Relaxed surfaces of V4SiN3 (P63/mmc)

Miller indices refer to the conventional cell with roughly a = 2.9 Å, c = 21.5 Å. A slab's termination, or an adsorbate's site, needn't be the most stable one. Unless it was free, the lattice is the bulk crystal's, which may come from another functional.

A (10-10) slab (30 N, 10 Si and 40 V atoms), relaxed in PBEsol:
80
Lattice="2.9004 0 0 0 21.3636 0 0 0 31.3052" pbc="T T F"
Si 0 16.023 7.629
V 1.45 14.075 8.481
V 1.45 17.97 8.481
N 0 12.943 9.012
N 0 19.102 9.012
Si 1.45 16.023 9.947
V 1.45 11.902 10.015
V 1.45 20.143 10.015
N 0 0.075 10.586
N 0 10.607 10.586
V 0 14.128 10.781
V 0 17.917 10.781
N 1.45 13.019 11.542
N 1.45 19.027 11.542
V 1.45 1.067 11.598
V 1.45 9.615 11.598
N 0 2.361 12.145
N 0 8.321 12.145
V 0 11.811 12.309
V 0 20.234 12.309
Si 0 16.023 12.423
V 1.45 3.273 13.061
V 1.45 7.409 13.061
N 1.45 -0.001 13.204
N 1.45 10.683 13.204
V 1.45 14.037 13.238
V 1.45 18.008 13.238
Si 0 5.341 13.696
V 0 1.2 13.966
V 0 9.482 13.966
N 0 13.001 14.039
N 0 19.045 14.039
N 1.45 2.458 14.725
N 1.45 8.224 14.725
Si 1.45 16.023 14.762
V 1.45 11.979 14.969
V 1.45 20.067 14.969
V 0 3.503 15.644
V 0 7.178 15.644
N 0 0 15.653
N 0 10.682 15.653
V 0 14.185 15.661
V 0 17.86 15.661
V 1.45 1.297 16.336
V 1.45 9.385 16.336
Si 1.45 5.341 16.543
N 1.45 13.139 16.58
N 1.45 18.906 16.58
N 0 2.319 17.266
N 0 8.363 17.266
V 0 11.882 17.34
V 0 20.164 17.34
Si 0 16.023 17.61
N 1.45 0.001 18.102
V 1.45 3.356 18.067
V 1.45 7.326 18.067
N 1.45 10.681 18.102
V 1.45 13.955 18.245
V 1.45 18.09 18.245
Si 0 5.341 18.882
V 0 1.13 18.996
V 0 9.552 18.996
N 0 13.043 19.16
N 0 19.003 19.16
V 1.45 11.749 19.707
V 1.45 20.297 19.707
N 1.45 2.337 19.764
N 1.45 8.345 19.764
V 0 3.447 20.525
V 0 7.235 20.525
N 0 10.756 20.72
N 0 21.289 20.72
V 1.45 1.221 21.29
V 1.45 9.461 21.29
Si 1.45 5.341 21.359
N 0 2.261 22.293
N 0 8.421 22.293
V 1.45 3.393 22.824
V 1.45 7.288 22.824
Si 0 5.341 23.677

A (10-12) slab (30 N, 10 Si and 40 V atoms), relaxed in PBEsol:
80
Lattice="2.9004 0 0 0 21.9462 0 0 0 30.7736" pbc="T T F"
V 0 17.247 7.686
Si 0 14.954 8.299
N 1.45 18.185 8.389
V 1.45 13.044 9.243
N 0 11.803 9.477
V 0 19.008 9.619
V 1.45 16.645 9.874
V 1.45 10.532 10.188
N 0 9.135 10.405
N 1.45 20.144 10.415
N 0 17.573 10.856
Si 1.45 14.538 11.12
V 1.45 7.949 11.198
N 0 6.546 11.483
V 0 12.51 11.477
V 0 20.904 11.598
V 1.45 18.615 11.873
N 1.45 11.275 11.955
V 1.45 5.432 12.161
V 0 16.269 12.34
N 1.45 0.106 12.395
V 0 9.908 12.363
Si 0 3.284 12.477
N 1.45 8.643 13.001
N 0 19.549 12.964
N 1.45 17.133 13.328
V 0 0.878 13.395
V 0 7.303 13.486
Si 0 14.03 13.485
V 1.45 11.978 13.833
N 1.45 5.96 13.951
V 1.45 20.611 13.982
N 0 10.732 14.288
V 0 17.946 14.456
V 0 4.812 14.63
Si 1.45 2.731 14.702
V 1.45 15.696 14.736
N 0 21.664 14.938
V 1.45 9.495 14.955
N 0 8.098 15.387
N 1.45 19.071 15.387
V 1.45 6.702 15.819
N 0 16.479 15.836
V 1.45 0.501 16.038
V 0 11.385 16.144
Si 1.45 13.466 16.072
V 0 20.197 16.318
N 0 5.464 16.486
N 1.45 10.236 16.822
V 1.45 17.532 16.792
V 1.45 4.219 16.94
Si 0 2.167 17.289
V 0 8.893 17.288
V 0 15.318 17.378
N 1.45 21.01 17.446
N 1.45 7.553 17.773
N 0 18.594 17.809
Si 0 12.913 18.297
V 0 6.289 18.411
N 1.45 16.091 18.379
V 0 21.874 18.433
V 1.45 10.765 18.612
N 1.45 4.922 18.819
V 1.45 19.528 18.901
V 0 17.239 19.175
V 0 3.686 19.297
N 0 9.651 19.291
V 1.45 8.247 19.575
Si 1.45 1.658 19.653
N 0 20.569 19.917
N 0 7.062 20.369
N 1.45 17.999 20.359
V 1.45 5.664 20.586
V 1.45 21.498 20.9
V 0 19.135 21.155
N 0 4.394 21.297
V 1.45 3.152 21.531
N 1.45 19.958 22.385
Si 0 1.242 22.475
V 0 20.896 23.088

A (10-11) slab (30 N, 10 Si and 40 V atoms), relaxed in PBEsol with the first 52 atoms held:
80
Lattice="2.9004 0 0 1.4502 21.5107 0 0 0 31.3764" pbc="T T F"
V 1.45 19.505 11.687
V 2.9 13.369 11.809
N 2.9 1.568 12.107
V 1.45 8.701 12.103
V 2.9 17.283 12.269
N 1.45 12.274 12.523
N 2.9 20.631 12.663
N 2.9 7.477 12.802
V 1.45 2.467 13.056
V 2.9 11.05 13.222
N 1.45 18.183 13.218
V 1.45 6.381 13.517
V 2.9 0.246 13.638
Si 2.9 15.131 13.702
N 1.45 9.729 13.91
Si 2.9 4.327 14.118
V 2.9 19.212 14.182
V 1.45 13.076 14.304
N 1.45 1.274 14.602
V 2.9 8.407 14.598
V 1.45 16.99 14.764
N 2.9 11.981 15.018
N 1.45 20.338 15.157
N 1.45 7.184 15.297
V 2.9 2.174 15.551
V 1.45 10.757 15.717
N 2.9 17.89 15.713
V 2.9 6.088 16.011
V 2.9 21.463 16.133
Si 1.45 14.838 16.197
N 2.9 9.436 16.405
Si 1.45 4.033 16.613
V 1.45 18.918 16.677
V 2.9 12.783 16.798
N 2.9 0.981 17.097
V 1.45 8.114 17.092
V 2.9 16.697 17.258
N 1.45 11.687 17.512
N 2.9 20.044 17.652
N 2.9 6.89 17.791
V 1.45 1.881 18.046
V 2.9 10.464 18.212
N 1.45 17.597 18.207
V 1.45 5.795 18.506
V 1.45 21.17 18.627
Si 2.9 14.544 18.691
N 1.45 9.142 18.899
Si 2.9 3.74 19.107
V 2.9 18.625 19.171
V 1.45 12.49 19.293
N 1.45 0.688 19.591
V 2.9 7.821 19.587
V 2.9 17.825 7.666
N 1.45 18.858 8.245
Si 2.9 15.56 8.505
V 2.9 19.826 9.407
V 1.45 13.647 9.547
V 1.45 17.447 9.836
N 2.9 12.435 9.954
N 1.45 21.005 10.158
N 2.9 18.464 10.717
V 1.45 11.297 10.865
Si 1.45 15.396 11.231
V 1.45 0.398 11.295
N 2.9 9.933 11.35
N 2.9 11.453 20.122
N 1.45 19.645 20.19
N 1.45 6.616 20.291
V 2.9 1.654 20.497
V 1.45 10.097 20.525
V 2.9 5.458 20.943
V 2.9 20.862 20.95
N 2.9 8.93 21.404
Si 1.45 3.462 21.547
V 1.45 7.589 21.911
N 2.9 0.263 22.084
V 1.45 1.326 22.759
N 2.9 6.449 22.813
V 1.45 5.259 23.22
Si 2.9 3.195 23.807
